Relaxed structures: P-3m1 Nd2O2Se(0001) on P-3m1 HfS2(0001)

7 cells of Nd2O2Se(0001) on 9 of HfS2(0001), with [1-540] along [11-20]; the film is strained by +3.1% and +3.1% in the plane and −2.8% along its normal. The learned potential PET-MAD placed the film on the substrate, for up to three pairs of terminations. DFT then relaxed up to 6 Å on each side of the interface, with the rest of the substrate held and the rest of the film rigid, and the same atoms of each slab alone.

The interface (36 Hf, 42 Nd, 42 O, 72 S and 21 Se atoms), relaxed in r2SCAN+rVV10:
213
Lattice="10.8895 0 0 -5.4447 9.4306 0 0 0 56" pbc="T T F"
S 1.813 1.04 6.869
S 5.443 1.04 6.869
S 9.073 1.04 6.869
S -0.002 4.183 6.869
S 3.628 4.183 6.869
S 7.258 4.183 6.869
S -1.817 7.327 6.869
S 1.813 7.327 6.869
S 5.443 7.327 6.869
Hf 1.81 3.13 8.305
Hf 5.439 3.13 8.305
Hf 9.069 3.13 8.305
Hf -0.005 6.273 8.305
Hf 3.624 6.273 8.305
Hf 7.254 6.273 8.305
Hf -1.82 9.417 8.305
Hf 1.81 9.417 8.305
Hf 5.439 9.417 8.305
S -0.003 2.088 9.739
S 3.626 2.088 9.739
S 7.256 2.088 9.739
S -1.818 5.232 9.739
S 1.811 5.232 9.739
S 5.441 5.232 9.739
S -3.633 8.375 9.739
S -0.003 8.375 9.739
S 3.626 8.375 9.739
S 1.815 1.048 12.75
S 5.445 1.048 12.75
S 9.075 1.048 12.75
S 0 4.191 12.75
S 3.63 4.191 12.75
S 7.26 4.191 12.75
S -1.815 7.335 12.75
S 1.815 7.335 12.75
S 5.445 7.335 12.75
Hf 0 0 14.186
Hf 3.63 0 14.186
Hf 7.26 0 14.186
Hf -1.815 3.144 14.186
Hf 1.815 3.144 14.186
Hf 5.445 3.144 14.186
Hf -3.63 6.287 14.186
Hf 0 6.287 14.186
Hf 3.63 6.287 14.186
S 0 2.096 15.622
S 3.63 2.096 15.622
S 7.26 2.096 15.622
S -1.815 5.239 15.622
S 1.815 5.239 15.622
S 5.445 5.239 15.622
S -3.63 8.383 15.622
S 0 8.383 15.622
S 3.63 8.383 15.622
S 1.815 1.048 18.636
S 5.445 1.048 18.636
S 9.075 1.048 18.636
S 0 4.191 18.636
S 3.63 4.191 18.636
S 7.26 4.191 18.636
S -1.815 7.335 18.636
S 1.815 7.335 18.636
S 5.445 7.335 18.636
Hf 0 0 20.071
Hf 3.63 0 20.071
Hf 7.26 0 20.071
Hf -1.815 3.144 20.071
Hf 1.815 3.144 20.071
Hf 5.445 3.144 20.071
Hf -3.63 6.287 20.071
Hf 0 6.287 20.071
Hf 3.63 6.287 20.071
S 0 2.096 21.507
S 3.63 2.096 21.507
S 7.26 2.096 21.507
S -1.815 5.239 21.507
S 1.815 5.239 21.507
S 5.445 5.239 21.507
S -3.63 8.383 21.507
S 0 8.383 21.507
S 3.63 8.383 21.507
S 9.092 1.049 24.512
S 1.788 1.07 24.508
S 5.438 1.051 24.471
S -0.002 4.213 24.513
S 3.62 4.238 24.496
S 7.28 4.215 24.496
S -1.833 7.333 24.509
S 1.805 7.337 24.512
S 5.442 7.357 24.534
Hf 3.621 0.025 25.915
Hf 7.245 0.019 25.923
Hf 9.068 3.147 25.935
Hf 1.825 3.164 25.933
Hf 5.443 3.155 25.9
Hf -0.013 6.311 25.947
Hf -0.004 0.016 25.974
Hf 3.626 6.309 25.959
Hf 7.248 6.298 25.957
S 3.639 2.124 27.347
S 0.007 2.128 27.41
S 7.246 2.104 27.353
S -1.819 5.238 27.411
S 5.447 5.232 27.384
S 1.805 5.263 27.41
S -3.624 8.407 27.401
S -0.029 8.41 27.375
S 3.601 8.403 27.405
O 10.38 0.155 30.154
O 3.37 1.471 30.16
O 7.242 2.89 30.163
O 0.25 4.194 30.155
O 4.136 5.545 30.16
O -2.851 6.911 30.158
O 1.089 8.254 30.16
Nd 8.046 0.591 30.641
Nd 1.01 1.957 30.624
Nd -2.062 4.67 30.622
Nd 1.829 5.984 30.621
Nd 5.717 7.358 30.63
Nd -1.295 8.693 30.638
Nd 4.934 3.317 30.652
Se 5.713 1.062 32.633
Se -1.293 2.407 32.632
Se 2.598 3.75 32.632
Se 6.486 5.109 32.635
Se -0.507 6.453 32.632
Se 3.384 7.798 32.634
Se -3.623 9.144 32.633
Nd 10.381 0.165 34.603
Nd 3.38 1.511 34.603
Nd 7.269 2.86 34.603
Nd 0.268 4.206 34.603
Nd 4.157 5.554 34.604
Nd -2.842 6.901 34.603
Nd 1.048 8.248 34.603
O 8.047 0.613 35.187
O 1.047 1.96 35.187
O 4.936 3.307 35.187
O -2.065 4.655 35.187
O 1.824 6.002 35.187
O 5.714 7.349 35.187
O -1.287 8.696 35.187
O 10.379 0.167 36.928
O 3.379 1.514 36.928
O 7.268 2.861 36.928
O 0.268 4.208 36.928
O 4.157 5.555 36.928
O -2.844 6.903 36.928
O 1.046 8.25 36.928
Nd 8.047 0.615 37.501
Nd 1.047 1.962 37.501
Nd 4.936 3.309 37.501
Nd -2.064 4.656 37.501
Nd 1.825 6.003 37.501
Nd 5.714 7.351 37.501
Nd -1.286 8.698 37.501
Se 5.713 1.062 39.471
Se -1.287 2.409 39.471
Se 2.602 3.757 39.471
Se 6.491 5.104 39.471
Se -0.509 6.451 39.471
Se 3.38 7.798 39.471
Se -3.62 9.146 39.471
Nd 10.38 0.164 41.442
Nd 3.38 1.511 41.442
Nd 7.269 2.859 41.442
Nd 0.269 4.206 41.442
Nd 4.158 5.553 41.442
Nd -2.843 6.9 41.442
Nd 1.046 8.248 41.442
O 8.047 0.613 42.015
O 1.047 1.96 42.015
O 4.936 3.307 42.015
O -2.065 4.655 42.015
O 1.824 6.002 42.015
O 5.714 7.349 42.015
O -1.287 8.696 42.015
O 10.379 0.167 43.756
O 3.379 1.514 43.756
O 7.268 2.861 43.756
O 0.268 4.208 43.756
O 4.157 5.555 43.756
O -2.844 6.903 43.756
O 1.046 8.25 43.756
Nd 8.047 0.615 44.329
Nd 1.047 1.962 44.329
Nd 4.936 3.309 44.329
Nd -2.064 4.656 44.329
Nd 1.825 6.003 44.329
Nd 5.714 7.351 44.329
Nd -1.286 8.698 44.329
Se 5.713 1.065 46.393
Se -1.287 2.412 46.393
Se 2.602 3.759 46.393
Se 6.491 5.106 46.393
Se -0.509 6.454 46.393
Se 3.38 7.801 46.393
Se -3.62 9.148 46.393
Nd 10.378 0.163 48.456
Nd 3.377 1.51 48.456
Nd 7.266 2.857 48.456
Nd 0.266 4.204 48.456
Nd 4.155 5.552 48.456
Nd -2.845 6.899 48.456
Nd 1.044 8.246 48.456
O 8.046 0.611 48.988
O 1.045 1.958 48.988
O 4.934 3.305 48.988
O -2.066 4.652 48.988
O 1.823 5.999 48.988
O 5.712 7.347 48.988
O -1.288 8.694 48.988

The strained slab of P-3m1 Nd2O2Se(0001) alone (42 Nd, 42 O and 21 Se atoms), relaxed in r2SCAN+rVV10:
105
Lattice="10.8895 0 0 -5.4447 9.4306 0 0 0 33.6" pbc="T T F"
O 10.375 0.159 7.453
O 3.374 1.506 7.453
O 7.263 2.853 7.453
O 0.263 4.201 7.453
O 4.152 5.548 7.453
O -2.848 6.895 7.453
O 1.041 8.242 7.453
Nd 8.041 0.609 7.984
Nd 1.041 1.956 7.983
Nd 4.93 3.304 7.983
Nd -2.07 4.651 7.983
Nd 1.819 5.998 7.984
Nd 5.708 7.345 7.983
Nd -1.292 8.693 7.983
Se 5.708 1.056 9.974
Se -1.293 2.404 9.974
Se 2.596 3.751 9.974
Se 6.485 5.098 9.974
Se -0.515 6.445 9.974
Se 3.374 7.793 9.974
Se -3.626 9.14 9.974
Nd 10.374 0.158 11.957
Nd 3.374 1.506 11.957
Nd 7.263 2.853 11.957
Nd 0.262 4.2 11.957
Nd 4.152 5.547 11.957
Nd -2.849 6.894 11.957
Nd 1.04 8.242 11.957
O 8.041 0.607 12.538
O 1.041 1.954 12.538
O 4.93 3.301 12.538
O -2.071 4.648 12.538
O 1.819 5.995 12.538
O 5.708 7.343 12.538
O -1.293 8.69 12.538
O 10.373 0.16 14.28
O 3.373 1.507 14.28
O 7.262 2.854 14.28
O 0.262 4.202 14.28
O 4.151 5.549 14.28
O -2.849 6.896 14.28
O 1.04 8.243 14.28
Nd 8.041 0.608 14.853
Nd 1.041 1.955 14.853
Nd 4.93 3.303 14.853
Nd -2.07 4.65 14.853
Nd 1.819 5.997 14.853
Nd 5.708 7.344 14.853
Nd -1.292 8.691 14.853
Se 5.707 1.056 16.823
Se -1.293 2.403 16.823
Se 2.596 3.75 16.823
Se 6.485 5.098 16.823
Se -0.515 6.445 16.823
Se 3.374 7.792 16.823
Se -3.626 9.139 16.823
Nd 10.374 0.158 18.793
Nd 3.374 1.505 18.793
Nd 7.263 2.852 18.793
Nd 0.263 4.199 18.793
Nd 4.152 5.547 18.793
Nd -2.849 6.894 18.793
Nd 1.041 8.241 18.793
O 8.041 0.607 19.366
O 1.041 1.954 19.366
O 4.93 3.301 19.366
O -2.071 4.648 19.366
O 1.819 5.995 19.366
O 5.708 7.343 19.366
O -1.293 8.69 19.366
O 10.373 0.16 21.108
O 3.373 1.507 21.108
O 7.262 2.854 21.108
O 0.262 4.202 21.108
O 4.151 5.549 21.108
O -2.849 6.896 21.108
O 1.04 8.243 21.108
Nd 8.041 0.608 21.681
Nd 1.041 1.955 21.681
Nd 4.93 3.303 21.681
Nd -2.07 4.65 21.681
Nd 1.819 5.997 21.681
Nd 5.708 7.344 21.681
Nd -1.292 8.691 21.681
Se 5.707 1.058 23.745
Se -1.293 2.405 23.745
Se 2.596 3.753 23.745
Se 6.485 5.1 23.745
Se -0.515 6.447 23.745
Se 3.374 7.794 23.745
Se -3.626 9.142 23.745
Nd 10.372 0.156 25.808
Nd 3.371 1.504 25.808
Nd 7.261 2.851 25.808
Nd 0.26 4.198 25.808
Nd 4.149 5.545 25.808
Nd -2.851 6.892 25.808
Nd 1.038 8.24 25.808
O 8.04 0.604 26.34
O 1.039 1.951 26.34
O 4.928 3.299 26.34
O -2.072 4.646 26.34
O 1.817 5.993 26.34
O 5.706 7.34 26.34
O -1.294 8.687 26.34
